Relaxed point defects in Si2BP (I-42d)

Each is one defect in a periodic cell, named by the atoms that it adds and removes. Nearby atoms may have rearranged, and its site needn't be the most stable one. Unless it was free, the lattice is the bulk crystal's, which may come from another functional.

P in place of one B atom (B31P33Si64, charge +2), relaxed in r2SCAN:
128
Lattice="0 -9.9324 -9.8626 -9.9324 0 -9.8626 9.9324 0 -9.8626" pbc="T T T"
Si -1.238 -8.445 -25.86
B -2.487 -7.444 -24.644
B 2.482 -7.448 -24.648
Si -3.479 -8.697 -23.419
Si 1.487 -8.692 -23.418
Si -1.482 -6.204 -23.416
B -7.41 -9.923 -22.219
B 2.482 -9.931 -22.184
P 0 -7.451 -22.193
B -2.485 -4.964 -22.182
B 2.482 -4.968 -22.188
Si -6.176 -8.939 -20.964
Si -1.236 -8.935 -20.959
Si 3.721 -8.929 -20.96
Si -3.727 -5.968 -20.952
Si 1.24 -5.975 -20.962
Si -1.232 -3.989 -20.953
B 4.956 -9.931 -19.72
P -2.481 -7.452 -19.731
P 2.481 -7.451 -19.729
P 7.421 -7.417 -19.705
B -4.967 -4.966 -19.721
B 0.004 -4.976 -19.719
B 4.966 -4.966 -19.717
P 2.511 -2.516 -19.706
Si -3.959 -8.685 -18.493
Si 0.996 -8.688 -18.495
Si 5.938 -8.687 -18.496
Si -5.951 -6.2 -18.484
Si -1.001 -6.22 -18.496
Si 3.963 -6.214 -18.499
Si -3.982 -3.733 -18.483
Si 0.998 -3.749 -18.487
Si -8.789 -8.543 -18.345
Si -1.145 -1.389 -18.346
B -4.966 -7.453 -17.256
B 0 -7.45 -17.256
B 4.964 -7.444 -17.251
P -2.484 -4.973 -17.268
P 2.488 -4.971 -17.259
B 4.967 -2.487 -17.251
P 7.423 -9.907 -17.235
B 9.915 -7.412 -17.222
B 0.016 -2.52 -17.222
P 2.509 -0.025 -17.235
Si 3.716 -8.451 -16.033
Si -6.198 -8.439 -16.011
Si -1.25 -8.447 -16.037
Si 1.245 -6.455 -16.032
Si -8.675 -6.42 -16.007
Si -3.723 -6.448 -16.033
Si 6.211 -6.446 -16.024
Si -6.209 -3.485 -16.032
Si -1.257 -3.513 -16.006
Si 3.721 -3.486 -16.023
Si -3.734 -1.494 -16.012
Si 1.237 -1.487 -15.999
P 4.973 -9.925 -14.804
B -2.486 -7.449 -14.796
B 2.485 -7.448 -14.79
P -4.966 -4.967 -14.803
P 0.007 -4.973 -14.795
P 4.966 -4.966 -14.794
B -2.482 -2.484 -14.786
B 2.486 -2.487 -14.781
B 7.446 -2.484 -14.79
P 0 0 -14.786
P 4.96 -0.007 -14.804
Si -3.513 -8.683 -13.59
Si 1.486 -8.708 -13.588
Si -6.448 -6.201 -13.565
Si -1.497 -6.187 -13.583
Si 3.482 -6.204 -13.559
Si -8.435 -3.746 -13.585
Si -3.484 -3.732 -13.567
Si 1.482 -3.729 -13.555
Si 6.45 -3.728 -13.561
Si -6.419 -1.25 -13.589
Si -1.486 -1.241 -13.555
Si 3.479 -1.236 -13.556
P 0.019 -7.424 -12.365
P 9.914 -2.51 -12.366
B 7.41 -0.009 -12.355
P -4.973 -7.448 -12.334
P 4.969 -7.446 -12.333
B -2.482 -4.964 -12.325
B 2.484 -4.968 -12.32
P -4.958 -2.486 -12.335
P 0 -2.482 -12.331
P 4.963 -2.487 -12.333
B -2.483 -0.001 -12.321
Si -1.389 -8.777 -11.244
Si -8.542 -1.157 -11.245
Si -3.744 -5.95 -11.113
Si 1.232 -5.944 -11.09
Si -6.188 -3.983 -11.115
Si -1.241 -3.958 -11.1
Si 3.726 -3.964 -11.091
Si -3.721 -1.004 -11.097
Si 1.236 -0.997 -11.095
Si 6.176 -0.994 -11.1
P 2.509 -7.429 -9.889
B -0.005 -4.956 -9.856
P -2.48 -2.482 -9.867
P 2.481 -2.481 -9.868
P 7.423 -2.504 -9.889
B -4.956 0 -9.858
B 0 0 -9.858
Si -0.998 -6.183 -8.625
Si -3.963 -3.718 -8.635
Si 1.001 -3.712 -8.632
Si -5.939 -1.245 -8.635
Si -0.996 -1.245 -8.633
Si 3.959 -1.248 -8.631
P -2.488 -4.961 -7.396
P 2.484 -4.96 -7.406
B -0.001 -2.482 -7.393
B 4.966 -2.479 -7.393
P -2.481 -0.001 -7.405
P 2.481 0 -7.405
Si -1.245 -3.478 -6.168
Si -3.716 -1.481 -6.171
Si 1.25 -1.486 -6.175
P -0.007 -4.96 -4.933
B 2.486 -2.483 -4.934
P 0 -0.001 -4.95
Si -1.486 -1.225 -3.724
P 0 -0.001 -0.005

Si in place of one P atom (B32P31Si65, charge -1), relaxed in r2SCAN:
128
Lattice="0 -9.9324 -9.8626 -9.9324 0 -9.8626 9.9324 0 -9.8626" pbc="T T T"
Si -1.243 -8.444 -25.89
Si -3.472 -8.697 -23.426
Si 1.494 -8.694 -23.427
Si -1.481 -6.212 -23.422
B 2.501 -9.924 -22.171
B 7.45 -9.931 -22.184
P 0.014 -7.448 -22.194
B -2.482 -4.966 -22.186
B 2.482 -4.966 -22.181
Si -6.202 -8.928 -20.959
Si -1.236 -8.934 -20.972
Si 3.739 -8.94 -20.95
Si -3.728 -5.97 -20.961
Si 1.229 -5.971 -20.96
Si -1.237 -3.968 -20.958
P -2.48 -7.453 -19.734
P 2.485 -7.451 -19.73
B -4.966 -4.966 -19.722
B 0 -4.972 -19.722
B 4.966 -4.966 -19.717
B 0 0 -19.714
Si -8.932 -8.685 -18.482
Si -3.967 -8.685 -18.496
Si 1.001 -8.687 -18.496
Si 5.972 -8.697 -18.489
Si -5.967 -6.212 -18.495
Si -1.002 -6.214 -18.496
Si 3.965 -6.214 -18.491
Si -3.964 -3.721 -18.494
Si 0.992 -3.728 -18.499
Si -0.999 -1.247 -18.483
P 7.448 -9.922 -17.264
B 4.968 -7.452 -17.255
B -4.966 -7.449 -17.255
B 0 -7.449 -17.254
P -2.482 -4.968 -17.263
P 2.483 -4.964 -17.264
B -4.966 -2.483 -17.256
B 0.005 -2.501 -17.265
B 4.965 -2.48 -17.255
P 2.486 -0.01 -17.264
Si -1.247 -8.451 -16.028
Si 3.723 -8.452 -16.026
Si -6.219 -8.449 -16.03
Si -8.684 -6.456 -16.029
Si 6.212 -6.451 -16.022
Si -3.723 -6.447 -16.029
Si 1.246 -6.445 -16.028
Si -6.209 -3.486 -16.027
Si -1.248 -3.476 -16.028
Si 3.721 -3.481 -16.021
Si -3.713 -1.484 -16.032
Si 1.244 -1.488 -16.029
P -4.969 -9.931 -14.799
B -7.433 -7.433 -14.785
B -2.484 -7.449 -14.788
B 2.483 -7.449 -14.788
B 7.438 -7.438 -14.791
P -4.966 -4.967 -14.793
P 0 -4.963 -14.798
P 4.967 -4.966 -14.809
B -7.448 -2.483 -14.788
B -2.5 -2.499 -14.785
B 2.494 -2.494 -14.791
B 7.45 -2.483 -14.788
Si 0.001 0 -14.794
Si -3.487 -8.696 -13.562
Si 1.483 -8.695 -13.561
Si -6.447 -6.198 -13.565
Si -1.482 -6.201 -13.562
Si 3.486 -6.199 -13.564
Si -8.449 -3.732 -13.563
Si -3.484 -3.735 -13.566
Si 1.483 -3.721 -13.56
Si 6.448 -3.734 -13.565
Si -6.445 -1.237 -13.561
Si -1.492 -1.24 -13.563
Si 3.473 -1.235 -13.561
P 4.968 -7.451 -12.337
P -4.966 -7.449 -12.33
P 0.001 -7.449 -12.332
B -2.482 -4.966 -12.319
B 2.482 -4.966 -12.323
P -4.965 -2.484 -12.33
P -0.012 -2.485 -12.331
P 4.966 -2.482 -12.337
B -7.45 -0.001 -12.321
B -2.501 -0.008 -12.309
Si -1.236 -8.931 -11.093
Si -3.727 -5.969 -11.094
Si 1.239 -5.965 -11.094
Si -6.204 -3.963 -11.095
Si -1.228 -3.962 -11.099
Si 3.73 -3.963 -11.099
Si -8.696 -1.002 -11.092
Si -3.737 -0.993 -11.087
Si 1.237 -0.999 -11.108
Si 6.204 -1.005 -11.095
P 2.482 -7.451 -9.866
P -2.481 -7.449 -9.864
B 0.001 -4.96 -9.86
P -7.451 -2.484 -9.864
P -2.484 -2.482 -9.867
P 2.482 -2.48 -9.871
P 7.452 -2.482 -9.867
B -4.972 0.001 -9.853
B 0 0 -9.861
B 4.973 0 -9.852
Si -0.991 -6.204 -8.638
Si -3.964 -3.718 -8.627
Si 1.004 -3.719 -8.632
Si -5.971 -1.236 -8.627
Si -1 -1.246 -8.635
Si 3.968 -1.247 -8.634
B -0.005 -7.431 -7.403
P -2.482 -4.969 -7.401
P 2.484 -4.965 -7.4
B 0 -2.483 -7.392
P -2.483 0 -7.403
P 2.485 -0.001 -7.403
Si -1.245 -3.488 -6.164
Si -3.722 -1.48 -6.164
Si 1.248 -1.482 -6.167
P 0.002 -4.969 -4.935
P 0.001 0 -4.936
P 4.97 -0.002 -4.937
Si -1.482 -1.238 -3.697
P 0.001 -2.484 -2.469

B in place of one P atom (B33P31Si64, charge -2), relaxed in r2SCAN:
128
Lattice="0 -9.9324 -9.8626 -9.9324 0 -9.8626 9.9324 0 -9.8626" pbc="T T T"
P -2.464 -9.917 -27.105
B -0.008 -7.477 -27.093
Si -1.098 -8.604 -25.751
P 4.954 -9.931 -24.662
B -2.445 -7.477 -24.662
P 0.003 -4.979 -24.662
B 2.463 -7.48 -24.643
Si 1.338 -8.831 -23.569
Si -3.447 -8.7 -23.428
Si -1.478 -6.229 -23.415
B 2.455 -9.916 -22.208
B 7.446 -9.931 -22.186
P 0.024 -7.47 -22.217
P 4.96 -7.45 -22.194
B -2.481 -4.969 -22.191
B 2.483 -4.97 -22.184
Si -6.195 -8.926 -20.963
Si -1.229 -8.93 -20.985
Si 3.709 -8.941 -20.976
Si -3.728 -5.972 -20.964
Si 1.225 -5.978 -20.967
Si -1.241 -3.967 -20.959
B 4.959 -9.93 -19.725
P -2.476 -7.452 -19.736
P 2.484 -7.448 -19.73
B 0.003 -4.958 -19.714
B 4.966 -4.966 -19.716
B 0 0 -19.714
Si -8.925 -8.692 -18.473
Si -3.965 -8.681 -18.498
Si 1.001 -8.687 -18.497
Si 5.979 -8.701 -18.482
Si -5.968 -6.212 -18.498
Si -1.005 -6.208 -18.495
Si 3.966 -6.213 -18.486
Si -3.963 -3.722 -18.497
Si 0.989 -3.698 -18.473
Si -1.007 -1.242 -18.474
B 4.973 -7.452 -17.251
B -4.967 -7.448 -17.255
B 0 -7.447 -17.254
P -7.451 -4.971 -17.261
P -2.48 -4.963 -17.261
P 2.481 -4.958 -17.262
P 7.452 -4.975 -17.262
B -4.965 -2.485 -17.255
B 4.959 -2.48 -17.251
B 0.008 -2.454 -17.23
P 2.464 -0.016 -17.242
Si -6.233 -8.45 -16.041
Si 3.729 -8.454 -16.022
Si -1.248 -8.45 -16.029
Si -8.684 -6.478 -16.03
Si 6.241 -6.476 -16.016
Si -3.725 -6.442 -16.03
Si 1.244 -6.438 -16.025
Si -6.207 -3.491 -16.029
Si -1.248 -3.455 -16.029
Si 3.692 -3.457 -16.015
Si -3.699 -1.483 -16.042
Si 1.098 -1.329 -15.888
B -2.486 -7.447 -14.789
B 2.484 -7.447 -14.789
P -4.966 -4.967 -14.788
P -0.002 -4.954 -14.799
P 4.967 -4.966 -14.815
B -7.446 -2.485 -14.789
B -2.463 -2.453 -14.781
B 2.445 -2.455 -14.798
B 7.449 -2.485 -14.789
P -4.953 -0.002 -14.8
B 0 0 -14.788
Si -1.336 -1.103 -13.705
Si -3.494 -8.697 -13.566
Si 1.485 -8.694 -13.562
Si -6.471 -6.228 -13.568
Si -1.481 -6.195 -13.567
Si 3.491 -6.197 -13.564
Si -8.451 -3.738 -13.568
Si -3.461 -3.705 -13.569
Si 1.479 -3.704 -13.553
Si 6.443 -3.736 -13.566
Si -6.438 -1.237 -13.565
Si 3.449 -1.233 -13.563
P -0.022 -2.464 -12.354
P 4.975 -7.455 -12.345
P 0 -7.447 -12.335
B -2.483 -4.963 -12.322
B 2.482 -4.964 -12.328
P -4.959 -2.483 -12.332
P 4.959 -2.479 -12.345
B -7.447 -0.002 -12.323
B -2.455 -0.017 -12.346
Si -1.236 -8.931 -11.093
Si -3.729 -5.969 -11.097
Si 1.242 -5.966 -11.095
Si -6.204 -3.964 -11.098
Si -1.225 -3.955 -11.105
Si 3.729 -3.962 -11.102
Si -8.696 -1.002 -11.092
Si -3.708 -0.992 -11.113
Si 1.23 -1.004 -11.12
Si 6.196 -1.007 -11.1
P -2.483 -7.45 -9.863
P 2.484 -7.454 -9.87
B -0.002 -4.974 -9.852
B 4.967 -4.966 -9.863
P -7.448 -2.482 -9.863
P -2.483 -2.485 -9.868
P 2.478 -2.481 -9.873
P 7.45 -2.48 -9.87
B -4.959 -0.003 -9.862
B 0 0 -9.861
Si -0.989 -6.235 -8.611
Si -3.966 -3.719 -8.622
Si 1.006 -3.725 -8.631
Si 3.966 -1.252 -8.636
Si -5.979 -1.231 -8.62
Si -1 -1.246 -8.635
B 0 -2.486 -7.392
P -2.485 -0.001 -7.402
P 2.486 -0.001 -7.402
Si -1.243 -3.495 -6.162
Si -3.728 -1.479 -6.16
Si 1.249 -1.483 -6.168
P 0.001 -0.001 -4.937
Si -1.484 -1.239 -3.698
P 0.001 -2.486 -2.472
